Relaxed structures from a DFT study of these cases:
- an O vacancy with added S near the interface of amorphous Al2O3 on bixbyite In2O3(001)
- an O vacancy near the interface of amorphous Al2O3 on bixbyite In2O3(001)

They can include metastable forms and reference structures, such as a clean host or a free molecule. Learned potentials proposed many of the starting structures, and made any amorphous part.

A periodic cell (Al44In48O137S), relaxed in r2SCAN:
230
Lattice="10.1571 0 0 0 10.1571 0 0 0 26.5713" pbc="T T T"
O 6.485 4.033 0.151
O 2.003 4.527 0.297
O 3.904 9.5 0.353
In 2.705 7.799 0.957
In 7.899 2.713 1.121
In 0.109 4.97 1.104
In 7.625 7.776 1.143
In 0.237 9.864 1.069
In 5.318 0.596 1.247
In 2.724 2.787 1.257
In 5.378 5.45 1.279
O 9.331 1.261 2.09
O 1.218 6.455 2.139
O 6.323 9.11 2.13
O 4.214 4.049 2.238
O 4.024 6.806 2.333
O 1.733 9.183 2.408
O 3.675 1.339 2.548
O 8.748 4.151 2.482
O 6.818 6.362 2.531
O 9.09 8.679 2.469
O 6.518 1.753 2.629
O 1.372 3.646 2.683
In 7.829 0.127 3.325
In 2.667 5.255 3.32
In 9.977 2.682 3.689
In 0.478 7.762 3.651
In 5.525 7.774 3.672
In 4.917 2.675 3.77
In 2.665 0.153 3.994
In 7.786 5.226 4.066
O 1.34 1.691 4.818
O 6.436 3.682 4.821
O 9.098 6.811 4.803
O 3.992 8.714 4.756
O 8.737 1.27 4.856
O 3.648 4.131 4.902
O 1.719 6.351 4.879
O 6.785 9.19 4.857
O 6.301 6.433 5.233
O 1.238 9.102 5.201
O 4.086 1.326 5.275
O 9.189 4.026 5.26
In 0.131 0.474 6.209
In 2.668 2.691 6.218
In 7.753 2.684 6.226
In 5.203 4.893 6.238
In 0.135 5.583 6.226
In 2.649 7.766 6.219
In 7.733 7.766 6.215
In 5.204 9.947 6.215
O 6.316 1.344 7.154
O 1.245 4.032 7.171
O 4.077 6.427 7.194
O 9.163 9.098 7.18
O 3.61 9.186 7.539
O 1.688 1.257 7.56
O 9.086 1.696 7.609
O 6.764 4.109 7.553
O 8.691 6.34 7.556
O 6.378 8.719 7.633
O 4 3.649 7.659
O 1.301 6.809 7.652
In 7.73 0.141 8.393
In 2.659 5.227 8.414
In 0.457 2.673 8.723
In 5.534 2.681 8.763
In 4.827 7.766 8.767
In 9.894 7.761 8.783
In 2.606 0.118 9.095
In 7.713 5.231 9.098
O 9.06 3.627 9.803
O 6.755 1.262 9.889
O 3.962 1.681 9.877
O 1.68 4.084 9.916
O 6.362 6.802 9.896
O 1.268 8.722 9.912
O 3.589 6.354 9.962
O 8.665 9.191 9.956
O 1.163 1.314 10.329
O 6.319 4.051 10.307
O 9.113 6.418 10.34
O 4.016 9.106 10.303
In 0.123 4.849 11.204
In 5.145 0.472 11.273
In 2.622 2.624 11.282
In 7.735 2.673 11.257
In 5.195 5.581 11.317
In 2.625 7.782 11.308
In 7.649 7.781 11.335
In 0.049 9.962 11.341
O 4.045 4.008 12.107
O 6.197 9.086 12.226
O 1.158 6.395 12.308
O 9.095 1.333 12.439
O 6.331 1.743 12.519
O 8.768 4.112 12.511
O 1.283 3.579 12.637
O 3.936 6.811 12.698
O 9.045 8.718 12.686
O 1.633 9.162 12.697
O 3.519 1.237 12.777
O 6.692 6.373 12.768
In 2.609 5.181 13.348
In 7.525 0.085 13.447
In 4.79 2.685 13.756
In 0.427 7.72 13.837
In 9.957 2.718 13.875
In 8.103 5.393 14.005
In 5.291 7.611 14.116
In 2.501 0.1 14.298
O 3.447 3.95 14.761
S 6.79 3.578 14.915
O 6.857 8.804 14.888
O 5.681 1.106 15.018
O 8.905 7.038 14.95
O 1.003 1.465 15.122
O 4.002 9.004 15.103
O 9.61 4.333 15.174
O 2.005 6.356 15.166
O 8.581 0.833 15.311
O 1.074 8.939 15.504
O 4.935 6.092 15.641
Al 8.011 8.158 15.996
Al 4.69 0.108 16.127
Al 7.065 1.319 16.105
Al 10.121 0.179 16.154
Al 3.223 5.077 16.153
O 3.306 1.157 16.348
Al 5.873 4.88 16.44
O 1.697 3.99 16.62
Al 1.676 7.412 16.627
Al 0.159 4.873 16.675
Al 1.914 2.164 16.751
O 9.132 9.065 17.032
O 6.085 0.106 17.243
O 4.554 4.027 17.215
O 0.141 6.577 17.239
O 7.025 7.592 17.34
O 7.385 5.004 17.408
O 2.883 6.263 17.536
O 0.641 1.089 17.566
O 7.39 2.123 17.645
O 1.487 8.503 18.116
O 9.693 3.97 18.198
Al 7.964 3.593 18.354
Al 9.898 8.139 18.409
Al 7.574 6.378 18.47
O 4.297 8.735 18.524
O 2.397 2.7 18.574
Al 4.095 3.155 18.648
Al 5.937 8.319 18.591
Al 6.599 0.905 18.785
Al 0.958 3.567 19.238
Al 2.9 5.851 19.212
Al 0.81 0.694 19.305
Al 2.779 8.764 19.279
O 5.029 1.795 19.398
O 6.15 6.678 19.451
O 8.892 6.987 19.492
O 6.869 9.453 19.56
O 6.932 3.971 19.73
O 9.773 9.531 19.669
O 4.067 4.562 19.763
O 2.463 0.252 19.887
O 1.493 5.065 19.977
O 7.76 1.458 20.131
O 0.277 2.2 20.153
O 2.596 7.273 20.283
Al 6.021 5.412 20.718
Al 8.272 9.856 20.692
Al 3.998 1.001 20.813
Al 6.569 2.597 20.965
Al 8.631 6.839 21.306
Al 9.298 2.263 21.563
O 3.225 2.499 21.601
Al 3.888 4.284 21.593
O 4.57 6.136 21.593
Al 1.709 6.213 21.609
O 5.615 1.233 21.756
O 5.589 3.915 21.821
O 7.434 5.687 21.773
O 7.893 8.405 21.817
O 3.854 9.489 21.808
O 9.227 0.541 22.048
O 10.125 6.205 22.028
O 7.834 2.962 22.154
Al 4.069 7.693 22.227
O 0.182 3.404 22.486
O 2.427 4.722 22.473
Al 1.858 2.87 22.772
O 2.431 7.394 22.835
O 1.558 0.992 22.952
Al 7.039 4.238 23.14
Al 3.007 0.005 23.206
Al 0.072 0.103 23.42
Al 10.042 4.975 23.395
Al 6.975 8.341 23.388
Al 5.79 1.21 23.5
O 5.258 7.81 23.59
O 0.159 8.596 23.963
O 6.966 10.062 24.004
O 4.17 0.936 24.144
O 6.23 2.75 24.195
O 8.525 4.707 24.196
O 6.205 5.414 24.187
O 8.004 7.415 24.453
Al 1.804 7.727 24.534
O 1.701 3.231 24.559
O 0.934 5.904 24.557
O 2.542 9.371 24.66
O 9.554 1.094 24.791
Al 4.897 6.396 24.884
O 4.139 4.601 25.212
Al 2.371 4.926 25.213
Al 7.561 5.836 25.272
Al 7.988 0.397 25.389
Al 9.501 7.814 25.411
O 3.183 6.824 25.46
Al 0.526 2.31 25.558
Al 5.295 3.296 25.579
Al 3.272 0.499 25.75
O 6.071 6.747 26.306
O 0.927 8.103 26.33
O 8.662 9.185 26.319
O 4.254 2.041 26.441
O 1.64 1.217 26.512
O 6.987 1.193 26.531
O 9.632 3.255 26.561
O 8.844 6.372 26.556

A periodic cell (Al44In48O137S), relaxed in r2SCAN:
230
Lattice="10.1571 0 0 0 10.1571 0 0 0 26.5713" pbc="T T T"
O 6.496 4.045 0.117
O 1.965 4.525 0.269
O 3.882 9.479 0.348
In 2.677 7.775 0.948
In 7.877 2.702 1.11
In 0.086 4.968 1.076
In 7.598 7.761 1.137
In 0.21 9.836 1.058
In 5.291 0.581 1.244
In 2.704 2.794 1.233
In 5.342 5.44 1.253
O 9.313 1.247 2.08
O 1.198 6.444 2.133
O 6.306 9.103 2.127
O 4.201 4.039 2.224
O 4.003 6.797 2.331
O 1.717 9.174 2.402
O 3.66 1.343 2.538
O 8.737 4.142 2.473
O 6.789 6.345 2.518
O 9.071 8.666 2.461
O 6.503 1.749 2.618
O 1.366 3.641 2.675
In 7.822 0.125 3.314
In 2.652 5.251 3.309
In 0.475 7.765 3.641
In 9.971 2.679 3.672
In 5.515 7.765 3.662
In 4.912 2.68 3.757
In 2.658 0.158 3.98
In 7.786 5.229 4.051
O 3.996 8.727 4.745
O 1.342 1.704 4.815
O 6.437 3.685 4.814
O 9.098 6.814 4.789
O 6.785 9.193 4.845
O 8.736 1.274 4.851
O 3.651 4.141 4.896
O 1.722 6.359 4.871
O 9.198 4.034 5.248
O 6.31 6.441 5.227
O 1.243 9.112 5.195
O 4.089 1.336 5.267
In 0.145 0.495 6.203
In 2.678 2.705 6.212
In 7.766 2.698 6.214
In 5.214 4.9 6.23
In 0.147 5.59 6.21
In 2.662 7.78 6.203
In 7.745 7.779 6.201
In 5.219 9.966 6.198
O 6.327 1.364 7.157
O 1.26 4.05 7.179
O 4.09 6.441 7.18
O 9.177 9.118 7.161
O 6.787 4.125 7.547
O 8.719 6.359 7.537
O 3.63 9.204 7.528
O 1.706 1.279 7.562
O 9.106 1.724 7.609
O 1.329 6.822 7.636
O 6.4 8.75 7.616
O 4.017 3.663 7.659
In 7.746 0.172 8.38
In 2.678 5.245 8.411
In 0.479 2.702 8.732
In 4.852 7.785 8.738
In 9.94 7.79 8.747
In 5.565 2.705 8.765
In 2.657 0.158 9.085
In 7.76 5.241 9.081
O 9.094 3.653 9.829
O 6.401 6.816 9.824
O 6.792 1.29 9.909
O 4 1.72 9.899
O 1.705 4.122 9.938
O 1.315 8.758 9.885
O 8.713 9.229 9.921
O 3.621 6.378 9.952
O 1.224 1.361 10.329
O 6.355 4.066 10.307
O 9.184 6.445 10.303
O 4.07 9.139 10.294
In 0.154 4.885 11.242
In 7.71 7.806 11.243
In 5.191 0.503 11.275
In 2.66 2.678 11.301
In 7.764 2.722 11.292
In 5.236 5.606 11.287
In 2.669 7.816 11.291
In 0.107 10.008 11.301
O 4.102 4.033 12.139
O 6.255 9.102 12.219
O 1.215 6.439 12.331
O 9.166 1.389 12.405
O 6.376 1.725 12.576
O 8.802 4.171 12.558
O 6.789 6.414 12.604
O 9.093 8.757 12.619
O 1.353 3.639 12.699
O 4.007 6.869 12.678
O 1.676 9.202 12.664
O 3.564 1.268 12.804
In 7.665 0.105 13.395
In 2.697 5.264 13.373
In 4.796 2.679 13.802
In 0.437 7.777 13.801
In 9.998 2.776 13.911
In 5.463 7.782 13.946
In 8.028 5.502 14.037
In 2.538 0.089 14.297
S 6.84 3.561 14.82
O 3.649 4.15 14.806
O 8.951 7.101 14.917
O 6.965 8.981 14.895
O 4.091 9.027 15.041
O 1.063 1.46 15.104
O 8.721 0.961 15.244
O 5.748 1.159 15.249
O 9.514 4.339 15.241
O 2.115 6.315 15.248
O 5.954 6.286 15.338
O 1.116 8.927 15.47
Al 7.266 1.654 15.908
Al 7.994 8.145 15.997
Al 0.009 0.16 16.131
Al 4.711 0.096 16.156
O 3.314 1.153 16.324
Al 3.042 4.949 16.279
Al 6.011 4.928 16.368
O 1.606 3.897 16.526
Al 0.083 4.826 16.744
Al 1.693 7.343 16.678
Al 1.907 2.113 16.759
O 9.152 9.076 16.994
O 4.623 4.144 17.129
O 0.131 6.547 17.248
O 7.489 4.911 17.425
O 7.091 7.616 17.402
O 0.629 1.094 17.56
O 7.337 1.99 17.623
O 2.865 6.158 17.636
O 5.582 9.88 17.624
O 1.492 8.54 18.044
O 9.755 3.948 18.318
Al 8 3.471 18.41
Al 7.644 6.345 18.448
Al 9.901 8.141 18.403
O 2.466 2.759 18.514
Al 4.178 3.208 18.561
Al 5.862 8.277 18.616
Al 6.505 0.787 18.791
O 4.152 7.993 19.022
Al 0.767 0.713 19.296
O 5.016 1.815 19.394
Al 1.096 3.594 19.353
Al 3.344 6.218 19.402
O 6.228 6.579 19.412
Al 2.613 8.726 19.388
O 8.935 6.964 19.502
O 6.822 9.379 19.648
O 6.93 3.884 19.723
O 4.292 4.569 19.667
O 9.764 9.537 19.653
O 2.466 0.278 19.795
O 7.716 1.417 20.1
O 0.298 2.204 20.18
O 1.88 4.889 20.255
O 2.099 7.329 20.315
Al 5.949 5.304 20.603
Al 8.252 9.823 20.698
Al 3.931 1.027 20.787
Al 6.495 2.562 20.94
O 4.292 6.259 21.232
Al 8.58 6.781 21.295
Al 3.698 4.252 21.434
O 3.107 2.49 21.528
Al 9.264 2.264 21.576
O 7.316 5.668 21.743
Al 1.664 6.167 21.654
O 5.531 1.226 21.751
O 5.455 3.944 21.799
O 7.912 8.366 21.833
O 3.747 9.494 21.784
O 9.185 0.537 22.046
O 10.061 6.11 22.03
O 7.765 2.952 22.124
Al 3.997 7.72 22.205
O 0.153 3.383 22.523
O 2.497 4.685 22.704
Al 1.835 2.86 22.825
O 2.405 7.356 22.875
O 1.507 0.976 22.955
Al 6.944 4.24 23.096
Al 2.946 10.151 23.212
Al 0.024 0.079 23.418
Al 9.963 4.945 23.424
Al 6.948 8.294 23.365
Al 5.738 1.188 23.493
O 5.224 7.744 23.504
O 0.115 8.57 23.96
O 6.909 10.024 23.991
O 4.119 0.918 24.136
O 6.17 2.735 24.172
O 8.435 4.668 24.186
O 6.126 5.396 24.175
O 7.952 7.368 24.451
Al 1.759 7.71 24.549
O 1.674 3.156 24.608
O 0.857 5.877 24.579
O 2.494 9.359 24.669
O 9.508 1.057 24.797
Al 4.837 6.37 24.894
Al 2.336 4.878 25.155
O 4.117 4.597 25.315
Al 7.489 5.785 25.28
Al 7.937 0.359 25.381
Al 9.454 7.767 25.399
O 3.141 6.82 25.454
Al 0.482 2.26 25.579
Al 5.278 3.282 25.58
Al 3.236 0.481 25.756
O 6.024 6.745 26.294
O 0.881 8.077 26.33
O 8.615 9.149 26.308
O 4.232 2.02 26.436
O 1.605 1.18 26.533
O 6.952 1.182 26.518
O 9.599 3.235 26.556
O 8.795 6.34 26.554

A periodic cell (Al44In48O137S, charge +1, net moment 1 μB), relaxed in r2SCAN:
230
Lattice="10.1571 0 0 0 10.1571 0 0 0 26.5713" pbc="T T T"
O 6.505 4.056 0.108
O 1.969 4.526 0.277
O 3.884 9.48 0.347
In 2.68 7.78 0.948
In 7.88 2.708 1.107
In 0.087 4.973 1.077
In 7.6 7.765 1.137
In 0.212 9.84 1.056
In 5.294 0.584 1.242
In 2.706 2.795 1.235
In 5.345 5.444 1.253
O 9.315 1.252 2.08
O 1.2 6.449 2.133
O 6.309 9.109 2.126
O 4.205 4.042 2.222
O 4.005 6.802 2.333
O 1.719 9.18 2.402
O 3.664 1.347 2.539
O 8.739 4.146 2.473
O 6.79 6.351 2.518
O 9.072 8.672 2.46
O 6.506 1.756 2.615
O 1.371 3.644 2.678
In 7.825 0.134 3.308
In 2.655 5.257 3.302
In 0.477 7.773 3.635
In 9.972 2.685 3.666
In 5.514 7.773 3.655
In 4.917 2.687 3.751
In 2.658 0.166 3.974
In 7.789 5.238 4.045
O 3.999 8.739 4.744
O 1.343 1.713 4.818
O 6.438 3.696 4.814
O 9.101 6.824 4.787
O 6.787 9.207 4.843
O 8.736 1.282 4.853
O 3.652 4.152 4.896
O 1.726 6.366 4.869
O 9.201 4.043 5.248
O 6.313 6.453 5.227
O 1.244 9.121 5.195
O 4.091 1.349 5.268
In 0.147 0.507 6.196
In 2.679 2.718 6.203
In 7.769 2.71 6.204
In 5.215 4.912 6.218
In 0.152 5.599 6.197
In 2.664 7.79 6.189
In 7.748 7.793 6.188
In 5.223 9.98 6.184
O 6.326 1.379 7.164
O 1.259 4.061 7.185
O 4.09 6.452 7.176
O 9.178 9.134 7.159
O 6.789 4.135 7.547
O 8.727 6.374 7.533
O 3.631 9.218 7.524
O 1.705 1.296 7.567
O 9.105 1.742 7.617
O 1.335 6.833 7.633
O 6.406 8.77 7.611
O 4.016 3.676 7.661
In 7.746 0.191 8.365
In 2.676 5.257 8.396
In 0.482 2.716 8.726
In 4.849 7.805 8.71
In 9.947 7.803 8.724
In 5.566 2.719 8.75
In 2.664 0.174 9.073
In 7.766 5.256 9.062
O 9.105 3.673 9.848
O 6.397 6.831 9.792
O 6.794 1.302 9.926
O 4.005 1.739 9.903
O 3.615 6.393 9.945
O 1.317 8.773 9.878
O 8.717 9.254 9.909
O 1.711 4.141 9.953
O 1.229 1.38 10.338
O 6.362 4.08 10.303
O 9.184 6.464 10.301
O 4.077 9.153 10.293
In 0.158 4.911 11.239
In 5.218 5.622 11.234
In 7.702 7.838 11.188
In 5.191 0.526 11.266
In 2.662 2.695 11.295
In 7.768 2.74 11.273
In 2.672 7.83 11.274
In 0.112 10.014 11.275
O 4.12 4.043 12.141
O 6.263 9.137 12.218
O 1.231 6.443 12.33
O 9.16 1.396 12.396
O 6.76 6.453 12.535
O 6.382 1.772 12.601
O 8.805 4.189 12.589
O 9.089 8.759 12.6
O 1.368 3.656 12.729
O 4.012 6.885 12.675
O 1.674 9.212 12.653
O 3.577 1.286 12.811
In 7.687 0.097 13.381
In 2.728 5.276 13.371
In 4.829 2.693 13.781
In 0.432 7.785 13.77
In 10.019 2.737 13.877
In 5.474 7.793 13.915
In 7.941 5.548 13.966
In 2.546 0.081 14.278
O 3.768 4.184 14.804
S 7.052 3.44 14.93
O 8.965 7.057 14.889
O 6.969 8.97 14.901
O 4.12 9.038 15.023
O 1.053 1.424 15.089
O 8.74 0.849 15.246
O 6.114 6.176 15.221
O 2.155 6.282 15.244
O 5.754 1.203 15.252
O 9.357 4.201 15.307
O 1.132 8.881 15.461
Al 7.304 1.471 15.988
Al 8 8.094 15.986
Al 0.031 0.091 16.136
Al 4.701 0.108 16.153
O 3.306 1.157 16.303
Al 3.038 4.917 16.274
O 1.554 3.874 16.401
Al 6.056 4.887 16.373
Al 1.881 2.095 16.741
Al 1.681 7.291 16.676
Al 0.031 4.775 16.779
O 9.151 9.017 16.996
O 4.655 4.129 17.124
O 0.115 6.493 17.224
O 7.516 4.877 17.446
O 7.058 7.558 17.368
O 0.628 1.057 17.553
O 2.843 6.099 17.64
O 5.621 9.879 17.586
O 7.368 1.931 17.66
O 1.48 8.493 18.036
O 9.763 3.904 18.335
O 2.446 2.802 18.449
Al 8.005 3.425 18.443
Al 9.897 8.118 18.423
Al 7.639 6.324 18.457
Al 4.178 3.196 18.559
Al 5.857 8.252 18.604
Al 6.489 0.766 18.824
O 4.141 7.98 18.974
Al 0.752 0.692 19.3
O 4.985 1.78 19.373
Al 1.1 3.577 19.385
Al 3.325 6.19 19.412
O 6.218 6.56 19.405
Al 2.61 8.711 19.377
O 8.932 6.944 19.499
O 6.814 9.348 19.641
O 6.914 3.856 19.726
O 4.287 4.549 19.668
O 9.751 9.52 19.651
O 2.457 0.268 19.769
O 7.695 1.392 20.122
O 0.296 2.183 20.186
O 1.879 4.889 20.251
O 2.099 7.321 20.314
Al 5.943 5.296 20.611
Al 8.244 9.807 20.711
Al 3.921 1.012 20.79
Al 6.5 2.555 20.968
O 4.292 6.257 21.219
Al 8.582 6.77 21.307
Al 3.704 4.237 21.44
O 3.095 2.484 21.508
Al 9.277 2.25 21.605
O 7.32 5.653 21.734
Al 1.668 6.163 21.667
O 5.521 1.224 21.751
O 5.456 3.936 21.805
O 7.907 8.354 21.834
O 3.738 9.489 21.772
O 9.191 0.521 22.049
O 10.064 6.101 22.033
O 7.776 2.946 22.134
Al 3.999 7.714 22.206
O 0.163 3.382 22.523
O 2.504 4.678 22.698
Al 1.843 2.854 22.835
O 1.51 0.972 22.95
O 2.409 7.353 22.876
Al 6.95 4.235 23.11
Al 2.944 10.141 23.213
Al 0.031 0.069 23.427
Al 9.967 4.941 23.435
Al 6.948 8.291 23.374
Al 5.734 1.183 23.498
O 5.223 7.745 23.5
O 0.116 8.559 23.959
O 6.91 10.024 23.989
O 4.114 0.915 24.131
O 6.168 2.733 24.169
O 8.437 4.664 24.19
O 6.129 5.4 24.171
O 7.954 7.363 24.453
O 1.678 3.155 24.611
O 0.866 5.871 24.579
Al 1.759 7.705 24.555
O 2.49 9.356 24.67
O 9.512 1.058 24.795
Al 4.838 6.367 24.897
Al 2.342 4.879 25.167
O 4.122 4.596 25.314
Al 7.488 5.781 25.29
Al 7.939 0.362 25.381
Al 9.453 7.767 25.404
O 3.143 6.817 25.456
Al 0.484 2.26 25.584
Al 5.281 3.281 25.582
Al 3.235 0.481 25.758
O 6.024 6.747 26.293
O 0.881 8.075 26.33
O 8.616 9.152 26.306
O 4.233 2.02 26.433
O 1.606 1.179 26.535
O 6.952 1.19 26.513
O 9.602 3.24 26.555
O 8.797 6.341 26.557

A periodic cell (Al44In48O137S, charge +1, net moment 1 μB), relaxed in r2SCAN:
230
Lattice="10.1571 0 0 0 10.1571 0 0 0 26.5713" pbc="T T T"
O 6.504 4.053 0.117
O 1.976 4.539 0.287
O 3.887 9.488 0.346
In 2.683 7.787 0.953
In 7.883 2.709 1.111
In 0.088 4.976 1.082
In 7.605 7.765 1.139
In 0.216 9.847 1.063
In 5.299 0.585 1.242
In 2.71 2.797 1.24
In 5.347 5.443 1.251
O 9.313 1.252 2.083
O 1.199 6.449 2.14
O 6.309 9.104 2.131
O 4.208 4.042 2.23
O 4.006 6.799 2.33
O 1.718 9.175 2.408
O 3.663 1.34 2.542
O 8.741 4.144 2.478
O 6.793 6.347 2.52
O 9.073 8.668 2.467
O 6.508 1.75 2.619
O 1.369 3.639 2.683
In 7.819 0.123 3.315
In 2.655 5.25 3.308
In 0.47 7.76 3.645
In 9.971 2.675 3.673
In 5.514 7.761 3.66
In 4.912 2.673 3.756
In 2.66 0.15 3.981
In 7.78 5.221 4.051
O 1.336 1.689 4.818
O 6.433 3.674 4.825
O 9.095 6.803 4.801
O 3.992 8.713 4.755
O 8.732 1.263 4.856
O 3.646 4.133 4.9
O 1.718 6.346 4.88
O 6.782 9.185 4.855
O 6.303 6.429 5.232
O 1.24 9.098 5.202
O 4.089 1.324 5.272
O 9.188 4.021 5.258
In 0.134 0.474 6.197
In 2.671 2.691 6.202
In 7.759 2.68 6.215
In 5.206 4.887 6.226
In 0.14 5.575 6.211
In 2.654 7.765 6.206
In 7.736 7.763 6.2
In 5.21 9.946 6.2
O 6.32 1.34 7.167
O 1.252 4.032 7.18
O 4.087 6.424 7.197
O 9.169 9.097 7.174
O 3.624 9.181 7.54
O 1.699 1.258 7.562
O 9.092 1.696 7.616
O 6.77 4.104 7.563
O 8.702 6.34 7.558
O 6.391 8.717 7.634
O 4.006 3.643 7.662
O 1.316 6.803 7.651
In 7.737 0.141 8.378
In 2.673 5.228 8.399
In 0.473 2.673 8.713
In 4.842 7.761 8.749
In 5.55 2.682 8.754
In 9.912 7.762 8.755
In 2.638 0.131 9.081
In 7.731 5.225 9.088
O 9.084 3.631 9.811
O 6.772 1.257 9.912
O 3.996 1.696 9.906
O 1.714 4.091 9.929
O 6.374 6.793 9.896
O 1.29 8.727 9.896
O 8.68 9.193 9.944
O 3.607 6.343 9.975
O 1.208 1.333 10.333
O 6.336 4.043 10.334
O 9.136 6.42 10.343
O 4.047 9.113 10.301
In 0.158 4.857 11.186
In 5.182 0.469 11.27
In 2.658 2.649 11.284
In 7.757 2.667 11.25
In 5.217 5.583 11.319
In 2.651 7.791 11.286
In 7.672 7.787 11.295
In 0.081 9.969 11.292
O 4.086 4.022 12.203
O 6.217 9.075 12.243
O 1.161 6.415 12.335
O 9.134 1.335 12.394
O 8.826 4.092 12.518
O 6.375 1.722 12.586
O 1.341 3.61 12.664
O 3.961 6.825 12.704
O 9.07 8.73 12.658
O 1.668 9.185 12.666
O 3.561 1.248 12.793
O 6.735 6.39 12.771
In 7.607 0.065 13.419
In 2.622 5.239 13.368
In 4.805 2.641 13.778
In 0.454 7.787 13.816
In 10.013 2.695 13.85
In 8.228 5.451 13.939
In 5.361 7.673 14.058
In 2.531 0.092 14.288
S 6.748 3.759 14.842
O 3.434 3.977 14.819
O 8.959 7.066 14.94
O 6.914 8.874 14.9
O 4.092 9.068 15.033
O 1.077 1.483 15.106
O 8.705 0.994 15.221
O 5.811 1.196 15.21
O 9.606 4.285 15.216
O 2.099 6.367 15.225
O 1.096 8.963 15.474
O 4.955 6.141 15.659
Al 7.291 1.788 15.873
Al 8.04 8.167 15.997
Al 4.751 0.133 16.123
Al 0.01 0.2 16.139
Al 3.331 5.187 16.223
O 3.355 1.185 16.293
O 1.776 3.983 16.494
Al 5.963 5.006 16.518
Al 1.955 2.143 16.731
Al 0.173 4.873 16.699
Al 1.702 7.377 16.691
O 9.14 9.111 17.009
O 4.643 4.057 17.151
O 0.14 6.58 17.233
O 7.04 7.521 17.279
O 7.521 4.938 17.412
O 0.652 1.135 17.544
O 7.365 2.032 17.596
O 5.617 9.889 17.578
O 2.856 6.205 17.654
O 1.505 8.58 18.042
O 9.809 3.976 18.248
Al 8.042 3.493 18.398
Al 7.684 6.372 18.437
Al 9.928 8.191 18.425
O 2.426 2.807 18.481
Al 4.159 3.2 18.584
Al 5.861 8.279 18.567
Al 6.525 0.795 18.76
O 4.164 8.031 19.017
Al 0.783 0.764 19.29
O 5.011 1.804 19.375
Al 1.087 3.644 19.364
Al 3.325 6.237 19.423
O 6.236 6.581 19.357
Al 2.63 8.767 19.394
O 8.948 7.014 19.491
O 6.883 9.36 19.566
O 9.787 9.584 19.647
O 6.962 3.903 19.704
O 4.287 4.577 19.668
O 2.478 0.326 19.783
O 7.7 1.417 20.073
O 0.282 2.254 20.167
O 1.869 4.951 20.226
O 2.106 7.376 20.323
Al 5.969 5.329 20.586
Al 8.261 9.85 20.682
Al 3.954 1.041 20.796
Al 6.525 2.578 20.93
O 4.313 6.288 21.212
Al 8.595 6.819 21.302
Al 3.738 4.27 21.446
O 3.127 2.516 21.515
Al 9.303 2.294 21.608
O 5.554 1.248 21.745
O 7.331 5.701 21.717
Al 1.676 6.2 21.661
O 5.488 3.965 21.783
O 7.914 8.402 21.821
O 3.755 9.519 21.772
O 9.202 0.563 22.035
O 10.072 6.139 22.03
O 7.792 2.978 22.109
Al 4.014 7.743 22.202
O 0.184 3.418 22.529
O 2.518 4.709 22.679
Al 1.865 2.889 22.834
O 1.52 1.003 22.945
O 2.426 7.378 22.876
Al 6.958 4.258 23.094
Al 2.954 0.013 23.21
Al 0.037 0.097 23.415
Al 9.978 4.975 23.43
Al 6.958 8.323 23.365
Al 5.752 1.208 23.492
O 5.236 7.771 23.499
O 0.127 8.588 23.956
O 6.925 10.049 23.987
O 4.13 0.938 24.128
O 6.179 2.76 24.161
O 8.445 4.691 24.176
O 6.137 5.423 24.158
O 7.966 7.39 24.442
O 1.696 3.18 24.613
O 0.879 5.894 24.576
Al 1.772 7.729 24.553
O 2.503 9.379 24.664
O 9.521 1.079 24.789
Al 4.849 6.386 24.895
Al 2.353 4.903 25.181
O 4.134 4.612 25.317
Al 7.498 5.81 25.273
Al 7.952 0.378 25.381
Al 9.463 7.79 25.4
O 3.152 6.832 25.456
Al 0.497 2.278 25.58
Al 5.288 3.289 25.582
Al 3.245 0.496 25.757
O 6.037 6.754 26.291
O 0.892 8.092 26.327
O 8.625 9.168 26.31
O 4.238 2.029 26.435
O 1.613 1.193 26.534
O 6.954 1.198 26.511
O 8.805 6.357 26.547
O 9.607 3.249 26.555
